Relaxed structures from a DFT study of one added water molecule (whole or as two hydroxyls) in amorphous InGaZnO4 of low density (5.53 g/cm³)

They can include metastable forms and reference structures, such as a clean host or a free molecule. Learned potentials proposed many of the starting structures, and made any amorphous part.

A periodic cell (24 Ga, 2 H, 24 In, 97 O and 24 Zn atoms), relaxed in r2SCAN:
171
Lattice="13.19 0 0 0 13.19 0 0 0 13.19" pbc="T T T"
Zn 8.7 7.597 0.031
O 5.877 11.036 0.031
In 8.05 4.661 0.068
O 5.752 0.821 0.189
In 11.43 4.627 0.28
O 11.294 11.67 0.322
Ga 3.153 7.129 0.406
O 0.286 0.651 0.496
Zn 12.005 7.87 0.479
Zn 9.347 12.5 0.521
O 4.373 3.609 0.606
Ga 5.842 9.337 0.647
O 9.869 1.172 0.652
O 10.091 8.721 0.739
O 4.68 7.902 1.099
O 7.411 2.973 1.194
Zn 11.712 1.156 1.402
O 7.856 6.336 1.485
O 9.839 4.589 1.645
Zn 1.447 4.357 1.672
O 2.288 6.219 1.725
O 0.671 11.066 1.656
O 3.311 12.829 1.733
Zn 1.403 12.965 1.903
O 12.794 4.707 1.954
Ga 12.051 11.259 1.961
O 8.686 11.443 1.978
In 6.464 1.205 2.081
O 12.816 7.774 2.203
In 9.185 2.668 2.376
Ga 4.241 3.639 2.426
In 6.067 6.879 2.365
O 6.706 9.019 2.362
In 9.059 9.485 2.494
O 11.247 2.415 2.931
Ga 1.126 7.01 2.88
O 11.568 12.79 2.905
O 5.363 5 2.971
O 2.542 3.627 3.051
O 11.117 10.156 3.111
Ga 4.226 12.453 3.24
O 6.039 12.588 3.179
O 8.178 1.123 3.28
O 5.112 2.249 3.28
In 9.229 5.905 3.271
O 4.334 10.558 3.385
O 0.872 0.808 3.484
Ga 12.007 4.031 3.466
H 1.419 9.334 3.474
O 9.698 7.867 3.586
Zn 11.606 8.309 3.634
H 3.616 9.94 3.612
O 1.977 8.578 3.713
In 8.103 12.338 3.778
Ga 6.042 9.877 3.888
Zn 12.229 1.03 4.065
O 8.39 4.069 4.087
Ga 6.599 4.588 4.324
O 11.055 5.35 4.289
O 6.953 6.5 4.308
O 1.106 6.049 4.486
O 7.644 10.425 4.549
Zn 11.065 11.57 4.511
O 3.586 0.179 4.669
Zn 1.725 4.173 4.69
Ga 1.915 0.924 4.924
O 13.081 3.434 4.923
O 5.274 8.833 5.184
In 4.748 1.917 5.315
O 12.615 8.096 5.293
O 9.411 12.105 5.436
Zn 12.364 6.13 5.493
Zn 1.415 7.828 5.492
O 5.861 3.646 5.707
O 11.498 1.258 5.796
O 2.562 2.576 5.771
Ga 6.388 7.482 5.812
O 12.113 10.93 5.917
Zn 9.079 3.798 6.128
O 1.418 0.094 6.459
Ga 12.209 2.813 6.471
O 7.831 8.32 6.59
Zn 4.649 10.007 6.625
O 8.111 5.371 6.751
In 8.278 10.472 6.768
In 9.951 0.345 6.886
O 5.381 6.473 6.92
In 11.8 9.048 6.943
O 2.805 10.702 6.916
O 4.928 0.73 7.011
O 8.713 2.043 6.978
O 10.868 3.925 7.031
O 10.699 6.918 7.028
Zn 6.286 4.809 7.257
O 13.122 5.67 7.306
Ga 8.856 6.963 7.343
O 1.889 7.716 7.291
O 6.27 11.061 7.278
In 0.053 11.913 7.298
Ga 1.948 2.8 7.569
In 3.151 12.74 7.605
O 9.981 9.637 7.794
O 0.172 2.404 7.883
Ga 11.41 5.446 7.944
O 2.361 4.509 8.007
O 0.227 9.927 8.09
Zn 6.611 12.791 8.069
Ga 2.334 9.319 8.153
O 8.672 12.319 8.16
Ga 1.469 6.158 8.296
O 4.282 9.046 8.335
O 11.554 13.009 8.283
Zn 5.026 2.026 8.539
Zn 4.813 7.232 8.591
O 3.027 1.732 8.699
O 5.439 3.952 8.829
In 8.148 2.275 8.96
O 1.272 12.603 9.012
O 8.886 7.301 9.153
Zn 5.366 10.444 9.203
O 6.504 1.081 9.252
O 4.111 11.897 9.285
In 12.971 0.908 9.437
Zn 3.683 4.678 9.435
O 3.163 6.554 9.429
O 8.147 4.25 9.495
Ga 10.043 8.826 9.498
O 11.78 8.101 9.658
O 11.227 5.279 9.755
In 9.987 12.432 9.932
O 6.02 6.508 9.977
O 1.944 9.177 10.021
O 0.778 6.446 10.129
O 9.359 1.248 10.224
Ga 6.522 4.762 10.211
In 13.01 9.783 10.196
O 6.81 9.863 10.188
O 11.047 10.653 10.232
Zn 9.458 5.253 10.548
Ga 2.794 1.778 10.566
Ga 12.208 6.578 10.64
In 2.53 11.734 10.627
In 7.41 7.889 10.672
O 0.965 1.944 10.842
O 3.613 3.384 10.913
Ga 2.259 7.385 10.865
O 11.675 0.45 11.073
O 9.303 8.843 11.178
O 0.604 11.374 11.436
O 3.243 0.359 11.569
In 10.302 1.944 11.906
O 6.492 4.065 11.884
O 8.376 6.253 11.85
Zn 7.331 10.692 11.85
O 8.983 11.728 11.92
O 9.772 3.951 12.129
O 3.282 6.01 12.14
In 10.505 10.11 12.274
O 11.875 6.355 12.439
O 12.555 9.227 12.377
Zn 12.625 12.577 12.356
Ga 3.243 4.221 12.499
O 3.113 10.914 12.491
Ga 0.559 2.186 12.623
O 2.051 8.193 12.59
O 7.124 8.686 12.724
Zn 5.827 2.606 12.82
O 12.038 2.723 12.938
O 1.621 3.577 13.114
In 1.268 10.094 13.06
In 4.345 12.497 13.108

A periodic cell (24 Ga, 2 H, 24 In, 97 O and 24 Zn atoms), relaxed in HSE06:
171
Lattice="13.19 0 0 0 13.19 0 0 0 13.19" pbc="T T T"
Zn 8.702 7.583 0.028
O 5.86 11.02 0.034
In 8.048 4.65 0.061
O 5.743 0.823 0.209
In 11.424 4.617 0.279
O 11.296 11.653 0.312
Ga 3.163 7.142 0.407
O 0.278 0.657 0.489
Zn 12.02 7.87 0.465
Zn 9.353 12.481 0.518
O 9.874 1.159 0.643
O 4.365 3.619 0.609
O 10.097 8.722 0.711
Ga 5.858 9.329 0.659
O 4.7 7.889 1.101
O 7.42 2.974 1.194
Zn 11.705 1.147 1.405
O 7.858 6.318 1.481
O 9.841 4.579 1.641
O 0.675 11.063 1.627
Zn 1.442 4.385 1.663
O 2.274 6.251 1.718
O 3.313 12.807 1.731
O 12.782 4.686 1.942
Ga 12.063 11.257 1.946
Zn 1.403 12.969 1.898
O 8.695 11.432 1.998
In 6.458 1.226 2.089
O 12.816 7.767 2.2
In 9.183 2.668 2.373
Ga 4.241 3.653 2.427
In 6.085 6.873 2.362
O 6.712 9.014 2.377
In 9.095 9.484 2.455
O 11.237 2.418 2.928
Ga 1.129 7.032 2.888
O 11.598 12.786 2.895
O 2.546 3.669 3.047
O 5.375 5.004 2.96
O 11.128 10.158 3.098
Ga 4.238 12.456 3.234
O 6.041 12.618 3.171
O 8.182 1.118 3.256
O 5.104 2.262 3.281
In 9.235 5.896 3.254
O 4.351 10.567 3.413
O 0.884 0.803 3.495
Ga 11.998 4.035 3.459
O 9.691 7.861 3.539
H 1.433 9.354 3.482
Zn 11.605 8.306 3.623
H 3.627 9.957 3.628
O 1.972 8.592 3.727
In 8.091 12.342 3.776
Ga 6.048 9.859 3.903
Zn 12.235 1.043 4.056
O 8.389 4.079 4.077
Ga 6.601 4.589 4.317
O 11.054 5.362 4.269
O 6.938 6.499 4.307
O 1.091 6.064 4.483
Zn 11.067 11.575 4.495
O 3.594 0.192 4.65
O 7.601 10.472 4.595
Zn 1.71 4.179 4.684
Ga 1.923 0.908 4.932
O 13.067 3.438 4.916
O 5.276 8.826 5.196
In 4.732 1.924 5.31
O 12.591 8.111 5.304
O 9.413 12.118 5.416
Zn 12.333 6.145 5.508
Zn 1.394 7.825 5.5
O 5.855 3.641 5.69
O 11.509 1.252 5.796
O 2.553 2.568 5.773
Ga 6.387 7.473 5.814
O 12.113 10.965 5.92
Zn 9.08 3.795 6.154
O 1.438 0.063 6.458
Ga 12.211 2.809 6.467
O 7.839 8.312 6.569
Zn 4.661 9.995 6.645
O 8.101 5.364 6.758
In 8.269 10.461 6.767
In 9.965 0.332 6.874
O 5.384 6.478 6.93
In 11.798 9.096 6.929
O 2.818 10.694 6.941
O 4.898 0.738 6.999
O 8.746 2.032 7.005
O 10.883 3.929 7.027
O 10.692 6.905 7.036
Zn 6.266 4.803 7.246
O 13.117 5.678 7.314
Ga 8.853 6.957 7.335
O 1.874 7.721 7.301
O 6.281 11.048 7.316
In 0.051 11.928 7.308
Ga 1.951 2.799 7.57
In 3.154 12.731 7.612
O 9.977 9.626 7.783
O 0.178 2.395 7.874
O 2.347 4.51 8.006
Ga 11.412 5.444 7.952
O 0.199 9.95 8.092
Zn 6.644 12.778 8.078
Ga 2.348 9.309 8.165
O 8.7 12.31 8.152
Ga 1.464 6.16 8.302
O 4.281 9.032 8.349
O 11.561 13.026 8.282
Zn 5.029 2.018 8.532
Zn 4.817 7.219 8.611
O 3.028 1.748 8.71
O 5.436 3.951 8.833
In 8.169 2.252 8.974
O 1.267 12.628 9.014
O 8.867 7.311 9.138
O 6.517 1.082 9.23
Zn 5.341 10.433 9.23
O 4.087 11.893 9.293
In 12.972 0.92 9.436
Zn 3.673 4.669 9.43
O 3.156 6.549 9.438
O 8.145 4.218 9.503
Ga 10.04 8.801 9.482
O 11.775 8.101 9.685
O 11.224 5.283 9.758
In 10.002 12.432 9.927
O 6.036 6.498 9.99
O 1.917 9.154 10.01
O 0.775 6.437 10.136
Ga 6.526 4.75 10.211
O 6.773 9.835 10.22
In 13.005 9.783 10.188
O 11.054 10.666 10.23
O 9.348 1.224 10.253
Ga 2.79 1.795 10.57
Zn 9.458 5.213 10.558
Ga 12.209 6.571 10.647
In 2.518 11.79 10.636
In 7.416 7.882 10.678
O 0.964 1.941 10.848
O 3.603 3.395 10.923
Ga 2.25 7.385 10.864
O 11.682 0.464 11.061
O 9.298 8.853 11.154
O 0.603 11.374 11.42
O 3.264 0.383 11.569
O 8.386 6.241 11.849
In 10.304 1.933 11.914
O 6.504 4.053 11.882
Zn 7.329 10.681 11.855
O 8.987 11.71 11.921
O 9.766 3.93 12.14
O 3.266 6.013 12.153
In 10.511 10.102 12.25
Zn 12.618 12.574 12.345
O 11.876 6.338 12.443
O 12.567 9.232 12.369
Ga 3.233 4.227 12.504
O 3.099 10.952 12.473
Ga 0.551 2.192 12.623
O 2.083 8.217 12.584
O 7.135 8.679 12.738
Zn 5.814 2.609 12.83
O 12.034 2.731 12.918
In 1.276 10.104 13.034
O 1.623 3.569 13.12
In 4.35 12.498 13.113

A periodic cell (24 Ga, 24 In, 96 O and 24 Zn atoms), relaxed in r2SCAN:
168
Lattice="13.19 0 0 0 13.19 0 0 0 13.19" pbc="T T T"
In 8.082 4.694 0
Zn 8.665 7.665 0.09
O 5.937 11.093 0.115
O 5.802 0.868 0.234
In 11.445 4.69 0.247
O 11.302 11.751 0.351
O 0.362 0.712 0.515
Ga 3.14 7.156 0.519
Zn 11.976 7.952 0.493
O 9.955 1.224 0.617
O 4.394 3.646 0.639
Zn 9.349 12.56 0.597
O 10.08 8.751 0.838
Ga 5.855 9.401 0.768
O 7.492 3.025 1.127
O 4.659 7.966 1.199
Zn 11.784 1.219 1.395
O 7.778 6.324 1.458
O 9.873 4.671 1.584
O 0.699 11.208 1.643
Zn 1.481 4.119 1.684
O 2.263 6.093 1.711
O 3.447 12.978 1.808
Ga 12.097 11.396 1.977
O 8.662 11.453 2.018
Zn 1.526 13.048 1.955
In 6.57 1.312 2.073
O 12.897 4.906 2.132
O 12.962 7.873 2.167
In 9.283 2.721 2.303
Ga 4.214 3.711 2.449
In 6.023 6.899 2.427
O 6.846 8.941 2.391
In 9.087 9.497 2.642
Ga 0.776 6.474 2.708
O 11.348 2.532 2.876
O 11.601 12.906 2.929
O 8.378 1.066 3.075
O 2.54 3.454 3.082
O 5.162 5.146 3.106
O 11.143 10.284 3.128
O 4.711 10.676 3.131
In 9.019 5.882 3.19
O 5.449 2.598 3.308
Ga 4.349 12.413 3.301
O 0.947 0.852 3.531
Ga 12 4.118 3.6
Zn 11.884 8.592 3.555
O 9.89 7.786 3.677
O 6.077 13.133 3.74
In 8.12 12.373 3.827
Ga 6.102 9.846 3.89
O 8.304 3.961 3.976
Zn 12.322 1.162 4.067
Ga 6.477 4.305 4.188
O 10.735 5.191 4.327
O 7.048 6.411 4.276
O 1.176 5.981 4.416
O 7.765 10.371 4.522
Zn 11.115 11.743 4.531
O 3.638 0.269 4.641
Zn 1.757 4.141 4.739
O 13.071 3.413 4.942
Ga 2.014 1.05 4.961
In 5.24 1.543 5.189
Zn 10.878 6.829 5.24
O 5.364 8.783 5.18
O 12.4 8.094 5.359
O 9.431 12.135 5.463
O 5.968 3.452 5.747
O 11.551 1.24 5.81
O 2.498 2.671 5.839
Ga 6.456 7.397 5.772
O 12.178 11.057 5.914
Zn 0.74 6.984 5.971
Zn 9.121 3.804 6.074
O 1.538 0.141 6.481
Ga 12.247 2.797 6.513
O 7.867 8.258 6.621
Zn 4.657 9.943 6.583
O 8.133 5.326 6.783
In 8.296 10.437 6.786
In 10.002 0.349 6.928
O 8.759 2.047 6.944
O 5.424 6.418 6.893
O 5.061 0.621 7.04
In 11.861 9.269 6.997
O 2.856 10.708 6.959
O 10.912 3.919 7.057
O 10.605 6.877 7.121
Zn 6.284 4.73 7.181
O 6.312 11.02 7.283
In 0.162 12.007 7.301
O 0.056 5.744 7.422
O 1.841 7.676 7.39
Ga 8.764 6.893 7.506
Ga 1.992 2.817 7.625
In 3.235 12.733 7.634
O 10.004 9.641 7.836
O 0.203 2.415 7.933
Ga 11.526 5.435 7.908
Ga 2.359 9.294 8.145
O 0.269 10.023 8.138
Zn 6.665 12.77 8.101
O 2.394 4.495 8.177
O 8.716 12.313 8.186
O 4.315 9.011 8.316
O 11.61 13.015 8.314
Zn 5.104 2.02 8.491
Ga 1.559 6.156 8.504
Zn 4.854 7.2 8.554
O 3.124 1.736 8.714
O 5.502 3.945 8.827
In 8.213 2.314 8.934
O 1.344 12.639 9.049
Zn 5.401 10.411 9.176
O 6.585 1.109 9.257
O 8.925 7.321 9.265
O 4.181 11.894 9.323
In 13.024 0.921 9.468
O 8.229 4.279 9.508
Zn 3.786 4.68 9.501
O 3.249 6.569 9.531
Ga 10.088 8.867 9.57
O 11.298 5.338 9.739
O 11.833 8.153 9.702
O 6.101 6.527 9.935
O 1.99 9.199 10.05
In 10.01 12.456 9.962
O 9.459 1.293 10.181
Ga 6.586 4.778 10.176
O 6.842 9.9 10.218
O 0.856 6.468 10.289
In 13.057 9.835 10.251
O 11.067 10.68 10.274
Zn 9.514 5.353 10.52
Ga 2.886 1.794 10.579
Ga 12.263 6.617 10.66
In 7.405 7.934 10.738
In 2.6 11.746 10.661
O 1.048 1.978 10.828
O 3.695 3.397 10.982
Ga 2.345 7.443 10.957
O 11.753 0.503 11.12
O 9.327 8.888 11.247
O 0.663 11.411 11.473
O 3.311 0.379 11.601
In 10.371 1.996 11.884
O 6.508 4.098 11.857
O 8.434 6.314 11.877
Zn 7.329 10.732 11.899
O 8.992 11.781 11.967
O 9.839 4 12.081
O 3.361 6.087 12.212
In 10.501 10.177 12.34
O 12.559 9.319 12.441
Zn 12.684 12.605 12.401
Ga 3.282 4.295 12.524
O 11.921 6.423 12.473
O 3.159 10.947 12.544
Ga 0.605 2.202 12.586
O 2.067 8.235 12.68
Zn 5.835 2.647 12.807
O 7.079 8.718 12.764
O 12.113 2.807 12.975
O 1.639 3.62 13.077
In 1.312 10.143 13.127
In 4.386 12.528 13.171

A periodic cell (24 Ga, 2 H, 24 In, 97 O and 24 Zn atoms), relaxed in r2SCAN:
171
Lattice="13.19 0 0 0 13.19 0 0 0 13.19" pbc="T T T"
O 1.67 3.651 0.016
In 8.047 4.752 0.191
Zn 8.523 7.64 0.226
O 5.692 0.885 0.337
O 11.305 11.733 0.331
In 11.417 4.705 0.39
Ga 3.164 7.2 0.454
Zn 12.062 7.935 0.546
O 0.336 0.731 0.552
Ga 5.79 9.376 0.637
Zn 9.413 12.622 0.637
O 9.942 1.278 0.709
O 4.433 3.728 0.689
O 10.017 8.793 0.66
O 4.659 7.995 1.169
O 7.43 3.037 1.299
Zn 11.783 1.262 1.453
O 7.703 6.434 1.587
O 9.787 4.692 1.726
O 0.662 11.159 1.675
Zn 1.43 4.48 1.752
O 2.281 6.304 1.769
O 3.33 12.698 1.816
O 12.762 4.741 2.036
Ga 12.03 11.323 1.967
O 8.741 11.503 2.03
Zn 1.456 13.074 1.982
In 6.481 1.307 2.197
O 12.938 7.89 2.24
O 6.743 9.227 2.29
In 9.216 2.704 2.445
Ga 4.251 3.802 2.502
In 9.043 9.53 2.512
In 5.987 7.081 2.695
O 11.604 12.843 2.949
O 11.267 2.469 2.983
Ga 1.26 7.18 3.019
O 2.549 3.646 3.083
O 5.273 5.177 3.145
O 11.13 10.197 3.121
O 6.056 12.702 3.201
O 8.261 1.094 3.291
H 1.11 10.877 3.316
O 5.354 2.581 3.436
In 9.143 5.918 3.403
Ga 4.264 12.42 3.358
O 0.888 0.983 3.492
O 9.753 7.888 3.516
Ga 12.003 4.084 3.563
Zn 11.656 8.344 3.617
In 8.065 12.339 3.827
Ga 5.977 9.875 3.931
O 4.353 10.71 4.006
Zn 12.252 1.104 4.104
O 8.409 3.915 4.147
O 2.203 8.368 4.076
O 1.314 11.137 4.248
Ga 6.578 4.396 4.28
O 10.955 5.304 4.427
O 7.224 6.253 4.42
O 0.955 5.954 4.48
O 5.452 8.22 4.507
Zn 11.064 11.63 4.509
O 3.618 0.427 4.578
O 7.606 10.414 4.585
Zn 1.692 4.152 4.72
H 0.489 10.989 4.782
Ga 1.921 1.005 4.946
O 13.053 3.404 4.996
Zn 2.843 9.952 4.965
O 12.587 8.072 5.323
In 4.75 2.01 5.405
O 9.431 12.073 5.488
Zn 12.279 6.129 5.573
Zn 1.414 7.556 5.607
O 5.873 3.698 5.838
Ga 6.501 7.374 5.765
O 12.273 10.966 5.825
O 11.604 1.192 5.886
O 2.548 2.648 5.866
Zn 9.103 3.805 6.119
O 1.498 0.038 6.431
O 7.912 8.285 6.544
Ga 12.242 2.795 6.568
In 8.324 10.43 6.684
In 9.998 0.352 6.925
O 8.177 5.332 6.924
In 11.758 9.077 6.885
O 2.7 10.498 6.881
O 4.915 0.71 7.027
O 8.745 2.032 6.956
O 10.88 3.875 7.145
O 5.474 6.624 7.065
O 10.737 6.915 7.139
Zn 6.302 4.881 7.332
In 0.012 12.025 7.33
O 13.139 5.618 7.383
Ga 8.882 6.948 7.427
O 1.79 7.695 7.419
O 6.514 11.176 7.364
In 3.199 12.669 7.55
Ga 2.008 2.857 7.681
O 10.013 9.712 7.779
O 0.238 2.399 7.96
Ga 11.427 5.406 8.035
Ga 1.89 9.392 8.101
Zn 6.827 12.858 8.148
O 2.407 4.545 8.213
O 0.054 9.973 8.16
O 8.825 12.44 8.294
Ga 1.457 6.139 8.418
O 11.634 13.065 8.358
Zn 5.061 2 8.54
Zn 5.434 10.425 8.741
O 3.071 1.743 8.762
Zn 5.019 7.336 8.791
In 8.26 2.306 8.942
O 5.483 3.904 8.861
O 1.325 12.565 9.005
O 4.085 11.685 9.145
O 8.895 7.378 9.222
O 6.587 1.145 9.268
In 13.088 0.92 9.53
Zn 3.831 4.816 9.55
O 3.255 6.712 9.466
Ga 9.96 8.959 9.508
O 8.259 4.239 9.582
O 5.816 8.882 9.625
O 11.266 5.314 9.852
O 11.649 8.197 9.914
O 1.959 9.305 9.978
In 10.065 12.559 10.035
O 6.01 6.271 10.158
O 0.792 6.574 10.188
O 9.43 1.36 10.3
Ga 6.593 4.581 10.274
In 12.97 9.844 10.327
O 11.05 10.735 10.309
Ga 2.912 1.813 10.628
In 2.61 11.664 10.615
Zn 9.493 5.282 10.67
Ga 12.212 6.633 10.736
In 7.326 7.811 10.687
O 1.081 1.946 10.938
Ga 2.325 7.465 10.9
O 8.842 9.4 10.92
O 3.691 3.44 11.002
O 11.745 0.526 11.136
O 3.417 0.306 11.474
O 0.655 11.438 11.478
O 8.458 6.374 11.942
In 10.357 2.054 11.969
O 6.64 3.984 11.97
O 9.016 11.887 12.023
Zn 7.519 10.693 12.097
O 3.283 6.076 12.184
O 9.794 4.041 12.252
In 10.449 10.171 12.285
Zn 12.681 12.639 12.425
O 11.931 6.412 12.536
O 12.547 9.328 12.466
O 3.148 10.934 12.528
Ga 3.281 4.29 12.575
O 2.079 8.275 12.593
Ga 0.611 2.276 12.687
O 7.052 8.751 12.652
Zn 5.849 2.639 12.937
O 12.093 2.828 12.967
In 1.301 10.164 13.125
O 5.9 11.067 13.143
In 4.364 12.529 13.16

A periodic cell (24 Ga, 2 H, 24 In, 97 O and 24 Zn atoms), relaxed in HSE06:
171
Lattice="13.19 0 0 0 13.19 0 0 0 13.19" pbc="T T T"
O 1.667 3.654 0.022
In 8.041 4.743 0.188
Zn 8.524 7.632 0.199
O 5.699 0.88 0.347
O 11.313 11.723 0.329
In 11.407 4.705 0.395
Ga 3.167 7.215 0.459
Zn 12.084 7.937 0.537
O 0.328 0.745 0.551
O 10.008 8.803 0.637
Ga 5.807 9.366 0.629
Zn 9.418 12.607 0.637
O 9.947 1.268 0.71
O 4.421 3.726 0.689
O 4.678 7.987 1.162
O 7.436 3.034 1.303
Zn 11.775 1.254 1.465
O 7.705 6.427 1.569
Zn 1.425 4.513 1.746
O 9.781 4.685 1.729
O 0.668 11.158 1.662
O 2.267 6.342 1.771
O 3.341 12.696 1.807
O 12.749 4.729 2.029
Ga 12.041 11.327 1.964
Zn 1.464 13.085 1.976
O 8.754 11.5 2.055
In 6.479 1.309 2.2
O 12.932 7.888 2.246
O 6.761 9.226 2.278
In 9.209 2.704 2.454
Ga 4.253 3.802 2.502
In 9.066 9.53 2.475
In 6.002 7.067 2.677
O 11.255 2.476 2.984
Ga 1.253 7.195 3.037
O 11.624 12.844 2.951
O 2.552 3.689 3.081
O 5.298 5.166 3.125
O 11.136 10.205 3.115
O 6.058 12.71 3.199
O 8.259 1.083 3.273
H 1.103 10.882 3.31
Ga 4.27 12.418 3.348
O 5.336 2.567 3.427
In 9.142 5.917 3.388
O 0.898 0.978 3.505
O 9.742 7.888 3.479
Ga 11.992 4.094 3.56
Zn 11.647 8.346 3.612
In 8.054 12.338 3.83
Ga 5.974 9.862 3.909
O 4.357 10.706 3.991
Zn 12.258 1.125 4.101
O 8.407 3.908 4.147
O 2.182 8.365 4.114
O 1.306 11.133 4.241
Ga 6.585 4.394 4.277
O 10.944 5.316 4.408
O 7.233 6.242 4.405
O 0.924 5.959 4.478
O 5.471 8.201 4.472
Zn 11.057 11.637 4.502
O 3.62 0.429 4.558
O 7.564 10.439 4.605
Zn 1.672 4.154 4.713
H 0.485 11.002 4.776
Ga 1.93 0.99 4.954
O 13.035 3.401 4.989
Zn 2.845 9.957 4.962
O 12.552 8.087 5.34
In 4.731 2.013 5.393
O 9.419 12.066 5.494
Zn 12.221 6.15 5.597
Zn 1.381 7.529 5.627
Ga 6.501 7.357 5.746
O 5.857 3.691 5.817
O 12.274 11.001 5.834
O 11.605 1.19 5.888
O 2.537 2.641 5.865
Zn 9.094 3.794 6.141
O 1.515 0.016 6.431
O 7.919 8.263 6.512
Ga 12.242 2.79 6.568
In 8.312 10.387 6.655
In 10.015 0.341 6.923
O 8.156 5.321 6.925
In 11.763 9.134 6.876
O 2.71 10.489 6.891
O 4.864 0.725 7.011
O 8.775 2.02 6.991
O 10.893 3.877 7.145
O 5.472 6.632 7.052
O 10.727 6.889 7.143
Zn 6.272 4.875 7.32
In 0.021 12.043 7.339
O 13.133 5.63 7.396
Ga 8.878 6.93 7.413
O 1.782 7.697 7.434
O 6.573 11.16 7.434
In 3.203 12.658 7.553
Ga 2.013 2.859 7.682
O 10.005 9.7 7.765
O 0.244 2.398 7.955
Ga 11.429 5.399 8.049
Ga 1.881 9.393 8.105
O 2.395 4.551 8.21
O 0.051 9.994 8.158
Zn 6.91 12.832 8.21
O 8.883 12.481 8.335
Ga 1.45 6.143 8.43
O 11.661 13.085 8.359
Zn 5.066 1.985 8.53
O 3.07 1.767 8.777
Zn 5.021 7.32 8.797
Zn 5.422 10.42 8.763
O 5.479 3.898 8.863
In 8.284 2.276 8.968
O 1.331 12.588 9.009
O 4.064 11.674 9.148
O 8.879 7.387 9.197
O 6.597 1.145 9.261
In 13.103 0.935 9.531
Zn 3.819 4.803 9.546
O 3.25 6.709 9.48
Ga 9.958 8.938 9.494
O 8.258 4.204 9.588
O 5.825 8.868 9.623
O 11.261 5.323 9.861
O 11.647 8.204 9.928
O 1.931 9.292 9.976
O 6.03 6.258 10.147
In 10.104 12.576 10.055
O 0.788 6.57 10.201
Ga 6.596 4.566 10.271
In 12.97 9.848 10.326
O 11.066 10.751 10.317
O 9.418 1.348 10.355
Ga 2.912 1.826 10.635
In 2.604 11.706 10.621
Zn 9.489 5.243 10.679
Ga 12.209 6.636 10.743
In 7.332 7.8 10.673
Ga 2.317 7.471 10.903
O 8.863 9.381 10.914
O 1.085 1.942 10.951
O 3.681 3.45 11.015
O 11.76 0.545 11.129
O 3.437 0.323 11.472
O 0.656 11.441 11.469
O 8.452 6.358 11.93
In 10.36 2.055 11.992
O 6.647 3.975 11.968
O 9.024 11.863 12.03
Zn 7.518 10.683 12.085
O 3.268 6.082 12.202
O 9.789 4.032 12.271
In 10.457 10.168 12.27
Zn 12.681 12.644 12.421
O 11.924 6.405 12.541
O 12.561 9.333 12.462
O 3.135 10.971 12.516
Ga 3.272 4.299 12.582
O 2.106 8.3 12.592
O 7.054 8.747 12.631
Ga 0.602 2.289 12.691
Zn 5.842 2.642 12.948
O 12.089 2.847 12.953
In 1.308 10.179 13.108
O 5.887 11.052 13.128
In 4.374 12.532 13.158
